Relaxed crystal structures

TaSb (I41md), no spin, relaxed in r2SCAN:
{"group": "I4_1md", "cell": {"a": 3.708, "c": 12.265}, "sites": [["Ta", "4a", 0, 0, 0], ["Sb", "4a", 0, 0, 0.4193]]}

VSb (I41md), no spin, relaxed in r2SCAN:
{"group": "I4_1md", "cell": {"a": 3.566, "c": 11.802}, "sites": [["V", "4a", 0, 0, 0], ["Sb", "4a", 0, 0, 0.4197]]}
